Relaxed structures: P63/mmc Zr(10-10) on Pnma LaBO3(101)

3 cells of Zr(10-10) on 1 of LaBO3(101), with [0001] along [010]; the film is strained by +3.8% and −0.6% in the plane and −1.4% along its normal. The learned potential PET-MAD placed the film on the substrate, for up to three pairs of terminations. DFT then relaxed up to 6 Å on each side of the interface, with the rest of the substrate held and the rest of the film rigid, and the same atoms of each slab alone.

The interface (16 B, 16 La, 48 O and 30 Zr atoms), relaxed in r2SCAN+rVV10:
110
Lattice="5.1083 0 0 0 10.0764 0 0 0 44.8" pbc="T T F"
O 2.606 9.908 6.823
O 5.049 9.9 6.818
B 3.83 0.333 7.161
La 1.274 1.937 7.287
O 0.097 4.09 7.623
O 2.449 4.072 7.65
O 3.836 1.513 7.915
B 1.275 4.732 7.882
La 1.276 8.255 7.936
O 3.832 7.54 8.49
O 1.282 5.943 8.555
La 3.829 5.213 9.313
B 3.832 8.566 9.391
O 1.279 1.774 9.574
O 2.65 9.143 9.8
O 5.015 9.141 9.798
B 1.279 2.987 10.247
La 3.833 1.369 10.337
O 0.093 3.537 10.64
O 2.465 3.531 10.653
O 2.644 6.494 11.468
O 5.018 6.494 11.468
La 1.278 8.622 11.825
B 3.831 7.037 11.897
O 0.091 0.855 12.311
O 2.463 0.855 12.311
La 1.277 4.754 12.611
O 3.831 8.205 12.616
B 1.277 1.437 12.694
O 3.831 4.145 13.305
O 1.277 2.506 13.552
La 3.831 1.897 14.246
B 3.831 5.214 14.163
O 1.277 8.523 14.241
O 2.645 5.797 14.545
O 5.018 5.797 14.545
La 3.831 8.074 15.048
B 1.277 9.69 14.96
O 0.091 0.17 15.381
O 2.463 0.17 15.381
O 2.645 3.136 16.222
O 5.018 3.136 16.222
B 3.831 3.692 16.642
La 1.277 5.308 16.554
O 0.091 7.585 17.057
O 2.463 7.585 17.057
La 1.277 1.408 17.356
O 3.831 4.859 17.361
B 1.277 8.168 17.439
O 3.831 0.799 18.05
O 1.277 9.237 18.297
B 3.831 1.868 18.908
O 1.277 5.177 18.987
La 3.831 8.628 18.991
O 2.645 2.451 19.291
O 5.018 2.451 19.291
B 1.277 6.329 19.728
La 3.831 4.727 19.806
O 0.093 6.882 20.157
O 2.462 6.882 20.157
O 2.645 9.813 20.982
O 5.017 9.813 20.982
La 1.277 1.936 21.278
B 3.831 0.309 21.384
O 0.091 4.287 21.837
O 2.463 4.286 21.838
O 3.831 1.504 22.047
La 1.277 8.104 22.155
B 1.277 4.764 22.316
O 3.832 7.478 22.885
O 1.277 5.701 23.355
O 1.276 2.154 23.582
La 3.831 5.284 23.744
B 3.831 8.549 23.755
O 2.619 9.19 24.005
O 5.043 9.189 24.006
La 3.831 1.268 24.511
B 1.276 2.951 24.671
O 0.1 3.509 25.228
O 2.454 3.509 25.228
Zr 1.278 8.935 25.922
Zr 1.278 5.453 26.192
Zr 1.278 2.093 27.014
Zr 3.831 3.952 27.107
Zr 3.83 7.127 27.169
Zr 3.83 0.231 27.506
Zr 1.276 7.153 28.962
Zr 1.276 0.174 29.241
Zr 1.276 3.928 29.152
Zr 3.83 2.087 29.772
Zr 3.83 5.467 30.001
Zr 3.83 8.687 30.081
Zr 1.276 2.059 31.905
Zr 1.276 5.418 31.905
Zr 1.276 8.776 31.905
Zr 3.83 0.384 32.752
Zr 3.83 3.742 32.752
Zr 3.83 7.101 32.752
Zr 1.274 0.374 34.691
Zr 1.274 3.733 34.691
Zr 1.274 7.092 34.691
Zr 3.827 2.055 35.442
Zr 3.827 5.414 35.442
Zr 3.827 8.773 35.442
Zr 1.28 2.046 37.329
Zr 1.28 5.405 37.329
Zr 1.28 8.764 37.329
Zr 3.837 0.372 38.008
Zr 3.837 3.73 38.008
Zr 3.837 7.089 38.008

The slab of Pnma LaBO3(101) alone (16 B, 16 La and 48 O atoms), relaxed in r2SCAN+rVV10:
80
Lattice="5.1083 0 0 0 10.0764 0 0 0 32" pbc="T T F"
O 2.606 9.908 7.02
O 5.049 9.9 7.015
B 3.83 0.333 7.359
La 1.274 1.937 7.484
O 0.097 4.09 7.821
O 2.449 4.072 7.847
O 3.836 1.513 8.112
B 1.275 4.732 8.079
La 1.276 8.255 8.133
O 3.832 7.54 8.687
O 1.282 5.943 8.752
La 3.829 5.213 9.51
B 3.832 8.566 9.588
O 1.279 1.774 9.771
O 2.65 9.143 9.997
O 5.015 9.141 9.995
B 1.279 2.987 10.444
La 3.833 1.369 10.534
O 0.093 3.537 10.837
O 2.465 3.531 10.85
O 2.644 6.494 11.666
O 5.018 6.494 11.665
La 1.278 8.622 12.023
B 3.831 7.037 12.094
O 0.091 0.855 12.509
O 2.463 0.855 12.509
La 1.277 4.754 12.808
O 3.831 8.205 12.813
B 1.277 1.437 12.891
O 3.831 4.145 13.502
O 1.277 2.506 13.749
La 3.831 1.897 14.443
B 3.831 5.214 14.36
O 1.277 8.523 14.438
O 2.645 5.797 14.743
O 5.018 5.797 14.743
La 3.831 8.074 15.245
B 1.277 9.69 15.157
O 0.091 0.17 15.578
O 2.463 0.17 15.578
O 2.645 3.136 16.419
O 5.018 3.136 16.419
B 3.831 3.692 16.839
La 1.277 5.308 16.751
O 0.091 7.585 17.254
O 2.463 7.585 17.254
La 1.277 1.408 17.553
O 3.831 4.859 17.558
B 1.277 8.168 17.636
O 3.831 0.799 18.248
O 1.277 9.237 18.494
B 3.831 1.868 19.105
O 1.277 5.177 19.184
La 3.831 8.628 19.188
O 2.645 2.451 19.488
O 5.018 2.451 19.488
B 1.277 6.34 19.933
La 3.831 4.755 19.966
O 0.087 6.883 20.351
O 2.466 6.882 20.353
O 2.644 9.845 21.167
O 5.018 9.844 21.167
La 1.277 1.936 21.467
B 3.831 0.32 21.557
O 0.094 4.233 21.998
O 2.459 4.23 21.998
O 3.832 1.534 22.225
B 1.277 4.803 22.408
La 1.277 8.165 22.496
O 1.279 5.829 23.312
O 3.833 7.426 23.269
O 1.278 1.78 23.906
La 3.83 5.112 23.861
B 3.832 8.643 23.929
O 2.657 9.292 24.18
O 5.005 9.295 24.18
La 3.831 1.358 24.529
B 1.277 2.964 24.65
O 0.056 3.469 24.99
O 2.497 3.47 24.991

The strained slab of P63/mmc Zr(10-10) alone (30 Zr atoms), relaxed in r2SCAN+rVV10:
30
Lattice="5.1083 0 0 0 10.0764 0 0 0 25.6" pbc="T T F"
Zr 1.278 2.087 6.952
Zr 1.278 5.446 6.952
Zr 1.278 8.804 6.952
Zr 3.832 0.407 7.743
Zr 3.832 3.766 7.743
Zr 3.832 7.125 7.743
Zr 1.278 0.408 9.639
Zr 1.278 3.766 9.639
Zr 1.278 7.125 9.639
Zr 3.832 2.088 10.44
Zr 3.832 5.447 10.44
Zr 3.832 8.805 10.44
Zr 1.278 2.086 12.376
Zr 1.278 5.445 12.376
Zr 1.278 8.804 12.376
Zr 3.832 0.411 13.223
Zr 3.832 3.77 13.223
Zr 3.832 7.129 13.223
Zr 1.276 0.402 15.162
Zr 1.276 3.76 15.162
Zr 1.276 7.119 15.162
Zr 3.829 2.083 15.912
Zr 3.829 5.442 15.912
Zr 3.829 8.8 15.912
Zr 1.282 2.074 17.8
Zr 1.282 5.433 17.8
Zr 1.282 8.791 17.8
Zr 3.838 0.399 18.479
Zr 3.838 3.758 18.479
Zr 3.838 7.116 18.479
